Relaxed structures from a DFT study of SiCl4 adsorbed on bare Ge(100), with buckled dimers (p(2×2))

They can include metastable forms and reference structures, such as a clean host or a free molecule. Learned potentials proposed many of the starting structures, and made any amorphous part.

A slab (Cl4Ge56H16Si), relaxed in r2SCAN+rVV10 with the first 32 atoms held:
77
Lattice="11.3135 0 0 0 11.3135 0 0 0 31" pbc="T T F"
H 3.683 0.842 5.007
H 9.322 0.855 5
H 4.815 1.974 5.007
H 10.459 1.992 5
H 0.855 3.665 5
H 6.498 3.683 5.007
H 1.992 4.802 5
H 7.63 4.815 5.007
H 3.665 6.511 5
H 9.34 6.498 5.007
H 4.802 7.649 5
H 10.472 7.63 5.007
H 0.842 9.34 5.007
H 6.511 9.322 5
H 1.974 10.472 5.007
H 7.649 10.459 5
Ge 2.828 0 5.938
Ge 8.485 0 5.938
Ge 0 2.828 5.938
Ge 5.657 2.828 5.938
Ge 2.828 5.657 5.938
Ge 8.485 5.657 5.938
Ge 0 8.485 5.938
Ge 5.657 8.485 5.938
Ge 1.414 1.414 7.353
Ge 7.071 1.414 7.353
Ge 4.243 4.243 7.353
Ge 9.899 4.243 7.353
Ge 1.414 7.071 7.353
Ge 7.071 7.071 7.353
Ge 4.243 9.899 7.353
Ge 9.899 9.899 7.353
Ge 11.306 0.007 8.761
Ge 8.534 2.784 8.758
Ge 2.781 2.875 8.76
Ge 0.003 5.651 8.762
Ge 5.651 5.664 8.762
Ge 2.878 8.44 8.758
Ge 8.437 8.531 8.762
Ge 5.662 11.302 8.758
Ge 4.206 1.422 10.075
Ge 7.09 4.21 10.079
Ge 9.86 7.084 10.086
Ge 1.432 9.865 10.076
Ge 9.925 1.396 10.261
Ge 1.392 4.272 10.262
Ge 4.272 7.054 10.264
Ge 7.048 9.926 10.265
Ge 5.649 2.808 11.448
Ge 8.465 5.651 11.483
Ge 11.31 8.472 11.461
Ge 2.812 11.305 11.472
Ge 8.485 0.009 11.715
Ge -0.001 2.839 11.72
Ge 2.836 5.663 11.714
Ge 5.658 8.494 11.731
Ge 4.248 4.101 13.016
Ge 9.895 9.771 13.034
Ge 1.581 1.483 13.064
Ge 7.107 1.575 13.059
Ge 9.746 4.214 13.068
Ge 7.239 7.135 13.082
Ge 1.458 7.227 13.059
Ge 4.088 9.878 13.066
Ge 4.966 0.708 13.84
Ge 10.633 6.355 13.828
Ge 0.71 10.657 13.828
Ge 6.366 4.993 13.855
Ge 3.299 2.426 14.657
Ge 8.045 3.272 14.689
Ge 8.976 8.07 14.661
Ge 2.373 8.948 14.669
Cl 4.308 5.953 16.35
Cl 5.765 8.928 16.468
Si 5.527 7.167 17.433
Cl 7.314 6.248 17.639
Cl 4.699 7.493 19.244

A slab (Cl4Ge56H16Si), relaxed in r2SCAN+rVV10 with the first 32 atoms held:
77
Lattice="11.3135 0 0 0 11.3135 0 0 0 31" pbc="T T F"
H 3.683 0.842 5.007
H 9.322 0.855 5
H 4.815 1.974 5.007
H 10.459 1.992 5
H 0.855 3.665 5
H 6.498 3.683 5.007
H 1.992 4.802 5
H 7.63 4.815 5.007
H 3.665 6.511 5
H 9.34 6.498 5.007
H 4.802 7.649 5
H 10.472 7.63 5.007
H 0.842 9.34 5.007
H 6.511 9.322 5
H 1.974 10.472 5.007
H 7.649 10.459 5
Ge 2.828 0 5.938
Ge 8.485 0 5.938
Ge 0 2.828 5.938
Ge 5.657 2.828 5.938
Ge 2.828 5.657 5.938
Ge 8.485 5.657 5.938
Ge 0 8.485 5.938
Ge 5.657 8.485 5.938
Ge 1.414 1.414 7.353
Ge 7.071 1.414 7.353
Ge 4.243 4.243 7.353
Ge 9.899 4.243 7.353
Ge 1.414 7.071 7.353
Ge 7.071 7.071 7.353
Ge 4.243 9.899 7.353
Ge 9.899 9.899 7.353
Ge 11.307 0.003 8.761
Ge 8.532 2.781 8.76
Ge 2.783 2.878 8.758
Ge 0.007 5.651 8.761
Ge 5.646 5.663 8.758
Ge 2.874 8.437 8.762
Ge 8.441 8.534 8.758
Ge 5.664 11.306 8.761
Ge 4.209 1.433 10.076
Ge 7.079 4.207 10.074
Ge 9.867 7.091 10.079
Ge 1.428 9.861 10.085
Ge 9.928 1.392 10.262
Ge 1.397 4.272 10.263
Ge 4.268 7.048 10.264
Ge 7.053 9.925 10.261
Ge 8.465 5.65 11.448
Ge 5.649 2.813 11.471
Ge 11.308 8.466 11.483
Ge 2.816 11.311 11.461
Ge 0.006 2.836 11.714
Ge 2.837 5.658 11.731
Ge 5.665 8.485 11.715
Ge 8.495 11.312 11.72
Ge 9.756 4.247 13.015
Ge 4.113 9.893 13.035
Ge 1.569 1.457 13.058
Ge 7.137 1.58 13.063
Ge 4.22 4.087 13.066
Ge 7.231 7.106 13.058
Ge 1.477 7.238 13.081
Ge 9.87 9.745 13.068
Ge 4.998 0.708 13.828
Ge 6.363 4.965 13.839
Ge 0.697 10.633 13.828
Ge 10.648 6.365 13.854
Ge 3.291 2.372 14.669
Ge 8.082 3.298 14.655
Ge 8.928 8.044 14.689
Ge 2.411 8.975 14.661
Cl 0.296 4.304 16.334
Cl 3.271 5.762 16.456
Si 1.513 5.514 17.424
Cl 0.595 7.299 17.648
Cl 1.845 4.669 19.226

A slab (Cl4Ge56H16Si), relaxed in r2SCAN+rVV10 with the first 32 atoms held:
77
Lattice="11.3135 0 0 0 11.3135 0 0 0 31" pbc="T T F"
H 3.683 0.842 5.007
H 9.322 0.855 5
H 4.815 1.974 5.007
H 10.459 1.992 5
H 0.855 3.665 5
H 6.498 3.683 5.007
H 1.992 4.802 5
H 7.63 4.815 5.007
H 3.665 6.511 5
H 9.34 6.498 5.007
H 4.802 7.649 5
H 10.472 7.63 5.007
H 0.842 9.34 5.007
H 6.511 9.322 5
H 1.974 10.472 5.007
H 7.649 10.459 5
Ge 2.828 0 5.938
Ge 8.485 0 5.938
Ge 0 2.828 5.938
Ge 5.657 2.828 5.938
Ge 2.828 5.657 5.938
Ge 8.485 5.657 5.938
Ge 0 8.485 5.938
Ge 5.657 8.485 5.938
Ge 1.414 1.414 7.353
Ge 7.071 1.414 7.353
Ge 4.243 4.243 7.353
Ge 9.899 4.243 7.353
Ge 1.414 7.071 7.353
Ge 7.071 7.071 7.353
Ge 4.243 9.899 7.353
Ge 9.899 9.899 7.353
Ge 11.306 0.008 8.762
Ge 8.531 2.783 8.758
Ge 2.782 2.875 8.76
Ge 0.009 5.649 8.759
Ge 5.649 5.665 8.762
Ge 2.874 8.44 8.759
Ge 8.439 8.531 8.76
Ge 5.664 11.305 8.76
Ge 4.218 1.435 10.077
Ge 7.096 4.218 10.078
Ge 9.879 7.095 10.077
Ge 1.439 9.875 10.081
Ge 9.92 1.393 10.263
Ge 1.391 4.265 10.264
Ge 4.263 7.05 10.264
Ge 7.048 9.923 10.264
Ge 2.827 0.001 11.468
Ge 5.651 2.829 11.461
Ge 8.485 5.662 11.46
Ge -0.001 8.486 11.469
Ge 8.481 0.004 11.721
Ge 11.309 2.832 11.721
Ge 2.825 5.659 11.722
Ge 5.654 8.488 11.721
Ge 4.213 4.087 13.044
Ge 7.227 7.099 13.042
Ge 1.564 1.449 13.058
Ge 7.097 1.573 13.057
Ge 9.74 4.216 13.058
Ge 1.441 7.223 13.064
Ge 9.863 9.749 13.059
Ge 4.09 9.872 13.064
Ge 4.959 0.702 13.843
Ge 10.61 6.354 13.843
Ge 0.69 10.623 13.841
Ge 6.337 4.975 13.862
Ge 3.267 2.397 14.668
Ge 8.049 3.263 14.682
Ge 8.914 8.045 14.667
Ge 2.381 8.931 14.67
Cl 5.107 6.244 16.409
Cl 5.66 3.312 17.816
Cl 8.039 5.625 17.799
Si 6.056 5.286 17.942
Cl 5.351 6.021 19.684

A slab (Cl4Ge56H16Si), relaxed in r2SCAN+rVV10 with the first 32 atoms held:
77
Lattice="11.3135 0 0 0 11.3135 0 0 0 31" pbc="T T F"
H 3.683 0.842 5.007
H 9.322 0.855 5
H 4.815 1.974 5.007
H 10.459 1.992 5
H 0.855 3.665 5
H 6.498 3.683 5.007
H 1.992 4.802 5
H 7.63 4.815 5.007
H 3.665 6.511 5
H 9.34 6.498 5.007
H 4.802 7.649 5
H 10.472 7.63 5.007
H 0.842 9.34 5.007
H 6.511 9.322 5
H 1.974 10.472 5.007
H 7.649 10.459 5
Ge 2.828 0 5.938
Ge 8.485 0 5.938
Ge 0 2.828 5.938
Ge 5.657 2.828 5.938
Ge 2.828 5.657 5.938
Ge 8.485 5.657 5.938
Ge 0 8.485 5.938
Ge 5.657 8.485 5.938
Ge 1.414 1.414 7.353
Ge 7.071 1.414 7.353
Ge 4.243 4.243 7.353
Ge 9.899 4.243 7.353
Ge 1.414 7.071 7.353
Ge 7.071 7.071 7.353
Ge 4.243 9.899 7.353
Ge 9.899 9.899 7.353
Ge 11.301 0.009 8.755
Ge 8.526 2.788 8.756
Ge 2.794 2.863 8.76
Ge 0.003 5.654 8.767
Ge 5.648 5.669 8.756
Ge 2.869 8.444 8.756
Ge 8.442 8.528 8.767
Ge 5.673 11.297 8.762
Ge 4.23 1.425 10.083
Ge 7.091 4.228 10.072
Ge 9.872 7.097 10.104
Ge 1.427 9.878 10.072
Ge 9.911 1.387 10.254
Ge 1.399 4.259 10.252
Ge 4.27 7.06 10.254
Ge 7.055 9.916 10.278
Ge 5.702 2.801 11.441
Ge 2.853 11.268 11.443
Ge 8.481 5.642 11.485
Ge 0.013 8.488 11.484
Ge 8.49 0.008 11.736
Ge 11.294 2.841 11.698
Ge 2.817 5.677 11.698
Ge 5.65 8.481 11.736
Ge 1.483 1.35 12.974
Ge 4.311 4.176 12.971
Ge 7.097 1.582 13.05
Ge 9.748 4.204 13.077
Ge 7.23 7.108 13.08
Ge 1.453 7.223 13.076
Ge 9.867 9.743 13.079
Ge 4.076 9.874 13.051
Ge 10.625 6.346 13.848
Ge 6.431 4.955 13.896
Ge 0.705 10.543 13.898
Ge 5.19 0.468 14.142
Ge 3.416 2.244 14.183
Ge 8.082 3.215 14.711
Ge 8.934 8.041 14.693
Ge 2.442 8.889 14.71
Cl 5.638 0.017 16.24
Cl 1.308 4.379 16.183
Si 2.754 2.917 16.338
Cl 1.949 1.36 17.386
Cl 4.322 3.709 17.378
